Relaxed structures from a DFT study of interstitial Mo in GaAlAs2 (P-4m2)

They can include metastable forms and reference structures, such as a clean host or a free molecule. Learned potentials proposed many of the starting structures, and made any amorphous part.

A periodic cell (Al12As24Ga12Mo, charge +4, net moment 2 μB), relaxed in DD-RSH-CAM:
49
Lattice="-4.0142 -8.0284 -5.6691 4.0142 -8.0284 5.6691 -8.0284 4.0142 5.6691" pbc="T T T"
Mo -4.006 -8.029 -2.886
Al -6.112 -5.919 -2.851
As -1.99 -12.082 -1.421
As -5.999 -8.023 -1.423
As -1.978 -8.023 -1.41
As -5.993 -3.993 -1.416
As -1.999 -3.97 -1.414
Ga -3.996 -12.026 -0.005
Ga -7.993 -3.99 0
Ga -4 -4.022 0
Ga -3.925 -8.032 0.175
As 0.031 -14.008 1.429
As -7.94 -5.983 1.427
As -3.984 -5.986 1.445
As -7.965 -2 1.413
As -4.015 -2.002 1.384
As 0.052 -2.042 1.412
As -3.984 -10.073 1.453
As 0.014 -10.05 1.47
As 0.02 -6.018 1.466
Al -5.992 -10.027 2.832
Al -9.908 -6.108 2.828
Al -2.099 -2.092 2.832
Al -5.981 -2.011 2.829
Al -9.906 -1.914 2.833
Al -1.998 -10.019 2.862
Al -5.965 -6.044 2.862
Al -1.995 -6.039 2.856
As -5.944 -12.036 4.215
As -5.929 -8.051 4.244
As -1.969 -8.029 4.242
As 2 -8.026 4.219
As -5.96 -4.015 4.209
As -1.969 -4.035 4.24
As -5.943 0.027 4.195
Ga -7.965 -7.844 5.517
Ga -7.973 -0.183 5.526
Ga -3.945 -8.012 5.684
Ga 0.017 -8.022 5.659
Ga -3.97 -4.041 5.657
Ga -7.807 -4.022 5.761
Ga -4.112 -0.001 5.801
As -0.003 -6.013 7.05
As -3.975 -6.018 7.085
As -3.95 -2.047 7.077
Al -5.951 -6.01 8.48
Al -1.983 -5.993 8.47
Al -5.945 -2.015 8.478
Ga -3.972 -4.019 11.15

A periodic cell (Al12As24Ga12Mo, charge -2), relaxed in DD-RSH-CAM:
49
Lattice="-4.0142 -8.0284 -5.6691 4.0142 -8.0284 5.6691 -8.0284 4.0142 5.6691" pbc="T T T"
Al -5.978 -6.102 -2.833
Al -1.989 -6.001 -2.76
Al -2.019 -10.047 -2.734
As -5.951 -4.024 -1.494
As -2.018 -12.075 -1.388
As -5.954 -8.027 -1.357
As -1.989 -8.009 -1.42
As -1.988 -3.988 -1.389
Ga -7.924 -4.024 -0.112
Ga -4.005 -3.985 0.04
Ga -3.908 -8.017 0.109
Ga -0.048 -8.013 0.093
Mo -10.033 -4.019 1.288
As 0.048 -14.047 1.445
As -4.03 -10.089 1.419
As 0.008 -10.087 1.411
As -8.091 -6.043 1.433
As -0.013 -5.953 1.426
As -8.059 -1.999 1.4
As -4.053 -5.952 1.46
As -4.012 -2.018 1.478
As 0.018 -1.991 1.454
Al -6.034 -10.083 2.813
Al -2.011 -10.017 2.809
Al -6.085 -5.962 2.838
Al -2.02 -6.015 2.837
Al -6.068 -2.057 2.84
Al -1.97 -1.96 2.88
As -6.031 -12.054 4.192
As -6.029 -8.035 4.17
As -1.978 -8.028 4.227
As 1.954 -8.038 4.162
As -2.03 -4.014 4.23
As -6.014 -0.003 4.189
As -6.077 -4.016 4.299
Ga -4.027 -8.053 5.618
Ga 3.901 -8.031 5.59
Ga -4.017 0.018 5.644
Ga -7.991 -8.067 5.654
Ga 0.019 -8.055 5.707
Ga -4.031 -4.026 5.674
Ga -0.041 -4.05 5.69
Ga -7.978 0.055 5.673
As -4 -6.051 7.058
As 0.024 -6.046 7.096
As -4.023 -2.002 7.058
Al -6.005 -6.055 8.477
Al -1.994 -6.004 8.482
Al -6.023 -1.984 8.483

A periodic cell (Al12As24Ga12Mo, charge +6), relaxed in DD-RSH-CAM:
49
Lattice="-4.0142 -8.0284 -5.6691 4.0142 -8.0284 5.6691 -8.0284 4.0142 5.6691" pbc="T T T"
Mo -4.021 -8.026 -2.858
Al -6.159 -5.875 -2.851
As -5.97 -8.004 -1.454
As -2.045 -8.023 -1.479
As -2.043 -12.093 -1.409
As -6.018 -3.98 -1.396
As -2.051 -3.962 -1.394
Ga -8.034 -3.999 -0.011
Ga -4.04 -4.011 0.025
Ga -4.004 -8.03 0.223
As 0.003 -14.078 1.443
As -7.966 -5.993 1.4
As -7.982 -2.011 1.388
As -4.066 -1.985 1.395
As -0.022 -1.983 1.444
As -4.008 -10.082 1.455
As -0.025 -10.073 1.501
As -4.022 -5.972 1.456
As -0.016 -5.991 1.493
Al -6.025 -10.031 2.829
Al -9.915 -6.15 2.816
Al -2.161 -2.137 2.841
Al -6.029 -2.027 2.84
Al -9.893 -1.871 2.82
Al -2.036 -10.005 2.877
Al -6.014 -6.078 2.871
Al -2.034 -6.039 2.868
As -5.971 -12.043 4.211
As 1.939 -8.029 4.219
As -6.019 -4.038 4.198
As -5.979 0.031 4.168
As -5.959 -8.077 4.256
As -2.01 -8.021 4.251
As -2.016 -4.046 4.271
Ga -7.999 -7.796 5.483
Ga -7.999 -0.235 5.48
Ga -3.979 -8.007 5.684
Ga -0.032 -8.02 5.659
Ga -4.031 -4.06 5.661
Ga -0.026 -3.998 5.676
Ga -4.235 -0.034 5.839
Ga -7.755 -4.024 5.862
As -0.034 -6.019 7.045
As -4.009 -6.026 7.084
As -3.976 -2.072 7.076
Al -5.972 -6.013 8.481
Al -2.02 -5.986 8.458
Al -5.966 -2.018 8.481
Ga -4.015 -4.02 11.094

A periodic cell (Al12As24Ga12Mo, charge +5, net moment 1 μB), relaxed in DD-RSH-CAM:
49
Lattice="-4.0142 -8.0284 -5.6691 4.0142 -8.0284 5.6691 -8.0284 4.0142 5.6691" pbc="T T T"
Mo -4.005 -8.012 -2.899
Al -6.126 -5.907 -2.846
As -2.004 -12.086 -1.424
As -5.952 -8.007 -1.421
As -2.017 -8.04 -1.429
As -5.983 -3.99 -1.409
As -2.002 -3.969 -1.401
Ga -3.999 -12.019 0.003
Ga -7.994 -3.995 -0.01
Ga -3.999 -4.026 0.014
Ga -3.933 -8.035 0.212
As 0.05 -14.04 1.427
As -7.935 -5.988 1.408
As -7.954 -2.007 1.398
As -4.023 -1.993 1.379
As 0.028 -2.001 1.422
As -3.981 -10.082 1.467
As 0.01 -10.056 1.481
As -3.991 -5.981 1.457
As 0.013 -6.001 1.477
Al -5.994 -10.026 2.833
Al -9.886 -6.116 2.828
Al -2.121 -2.095 2.835
Al -5.984 -2.016 2.834
Al -9.873 -1.903 2.837
Al -1.998 -10.014 2.87
Al -5.976 -6.053 2.871
Al -2.003 -6.029 2.863
As -5.936 -12.039 4.207
As -1.973 -8.021 4.242
As 1.99 -8.026 4.208
As -5.973 -4.02 4.208
As -5.932 0.031 4.183
As -5.932 -8.061 4.253
As -1.971 -4.026 4.254
Ga -7.973 -7.816 5.498
Ga -7.956 -0.207 5.505
Ga 0.013 -8.021 5.647
Ga -3.945 -8.008 5.682
Ga -3.981 -4.048 5.659
Ga -7.775 -4.014 5.804
Ga -4.128 -0.019 5.809
As 0.002 -6.018 7.036
As -3.971 -6.022 7.083
As -3.946 -2.058 7.076
Al -5.944 -6.014 8.475
Al -1.978 -5.992 8.461
Al -5.943 -2.016 8.468
Ga -3.974 -4.028 11.109
